Relaxed structures from a DFT study of gaseous HfCl2(NEt2); name: dichloro(diethylamido)hafnium

They can include metastable forms and fragments. An ion may have rearranged or come apart. Learned potentials proposed many of the starting structures.

The neutral form of HfCl2(NEt2) (4 C, 2 Cl, 10 H, 1 Hf and 1 N atoms, doublet), relaxed in ωB97X-D3(BJ):
18
pbc="F F F"
Hf 0.886 0.292 -2.018
Cl 3.245 0.414 -2.023
Cl -0.42 1.043 -3.824
C 1.548 -0.377 1.704
C 0.947 -1.042 0.468
N 0.019 -0.197 -0.289
C -1.254 0.067 0.359
C -2.19 0.85 -0.552
H 0.771 -0.108 2.435
H 2.089 0.541 1.422
H 2.258 -1.056 2.202
H 0.445 -1.989 0.74
H 1.777 -1.343 -0.206
H -1.725 -0.893 0.645
H -1.097 0.63 1.296
H -3.143 1.061 -0.044
H -1.744 1.817 -0.841
H -2.412 0.289 -1.474

The cation of HfCl2(NEt2) (4 C, 2 Cl, 10 H, 1 Hf and 1 N atoms, charge +1, singlet), relaxed in ωB97X-D3(BJ):
18
pbc="F F F"
Hf -0.561 -1.503 0.607
Cl -1.57 -1.212 2.655
Cl 1.034 -3.158 0.5
C 2.027 0.704 1.294
C 1.129 1.178 0.161
N 0.089 0.185 -0.08
C -0.897 0.45 -1.137
C -1.904 -0.725 -1.279
H 2.531 -0.241 1.03
H 1.447 0.56 2.222
H 2.809 1.446 1.511
H 0.653 2.142 0.412
H 1.709 1.326 -0.766
H -0.39 0.568 -2.109
H -1.47 1.367 -0.922
H -2.606 -0.533 -2.102
H -2.593 -0.86 -0.407
H -1.435 -1.695 -1.588

The anion of HfCl2(NEt2) (4 C, 2 Cl, 10 H, 1 Hf and 1 N atoms, charge -1, singlet), relaxed in ωB97X-D3(BJ):
18
pbc="F F F"
Hf 1.445 0.848 -1.941
Cl 3.556 -0.316 -1.83
Cl 0.146 2.487 -3.142
C 1.102 -1.364 1.399
C 0.373 -1.198 0.062
N 0.298 0.177 -0.399
C -0.636 1.044 0.293
C -2.105 0.776 -0.053
H 1.145 -2.427 1.696
H 0.6 -0.81 2.209
H 2.132 -0.983 1.312
H -0.636 -1.654 0.128
H 0.907 -1.782 -0.709
H -0.497 0.99 1.392
H -0.393 2.087 0.02
H -2.405 -0.251 0.214
H -2.262 0.906 -1.136
H -2.771 1.472 0.485

The neutral form of HfCl(NEt2) (4 C, 1 Cl, 10 H, 1 Hf and 1 N atoms, singlet), relaxed in ωB97X-D3(BJ):
17
pbc="F F F"
Hf 1.723 -1.012 1.387
Cl 3.637 -0.045 2.314
C -0.967 -1.617 -1.422
C -0.801 -1.347 0.072
N 0.147 -0.274 0.4
C -0.278 1.055 -0.015
C 0.676 2.131 0.485
H -1.648 -2.467 -1.587
H 0.005 -1.853 -1.882
H -1.389 -0.745 -1.945
H -1.78 -1.133 0.54
H -0.454 -2.288 0.559
H -1.298 1.249 0.371
H -0.344 1.11 -1.117
H 0.735 2.13 1.586
H 1.694 1.975 0.091
H 0.341 3.129 0.163

The cation of HfCl(NEt2) (4 C, 1 Cl, 10 H, 1 Hf and 1 N atoms, charge +1, doublet), relaxed in ωB97X-D3(BJ):
17
pbc="F F F"
Hf 1.063 0.649 1.457
Cl 3.001 1.722 0.886
C -1.005 -0.493 2.217
C -1.149 -0.624 0.685
N -0.01 -0.005 -0.013
C -0.055 -0.08 -1.473
C 1.157 0.581 -2.106
H -1.022 0.569 2.578
H -1.856 -0.953 2.737
H -0.118 -1.039 2.631
H -2.092 -0.14 0.382
H -1.214 -1.696 0.434
H -0.986 0.402 -1.817
H -0.114 -1.144 -1.764
H 1.096 0.509 -3.201
H 2.092 0.092 -1.79
H 1.213 1.65 -1.843

The anion of HfCl(NEt2) (4 C, 1 Cl, 10 H, 1 Hf and 1 N atoms, charge -1, doublet), relaxed in ωB97X-D3(BJ):
17
pbc="F F F"
Hf 1.833 -0.993 1.309
Cl 3.859 -0.401 2.516
C -0.964 -1.621 -1.421
C -0.763 -1.316 0.068
N 0.155 -0.231 0.358
C -0.32 1.072 -0.031
C 0.598 2.18 0.473
H -1.644 -2.481 -1.559
H 0.005 -1.863 -1.887
H -1.397 -0.761 -1.959
H -1.752 -1.133 0.544
H -0.37 -2.239 0.551
H -1.347 1.242 0.366
H -0.41 1.166 -1.135
H 0.662 2.164 1.573
H 1.62 2.042 0.083
H 0.235 3.173 0.153
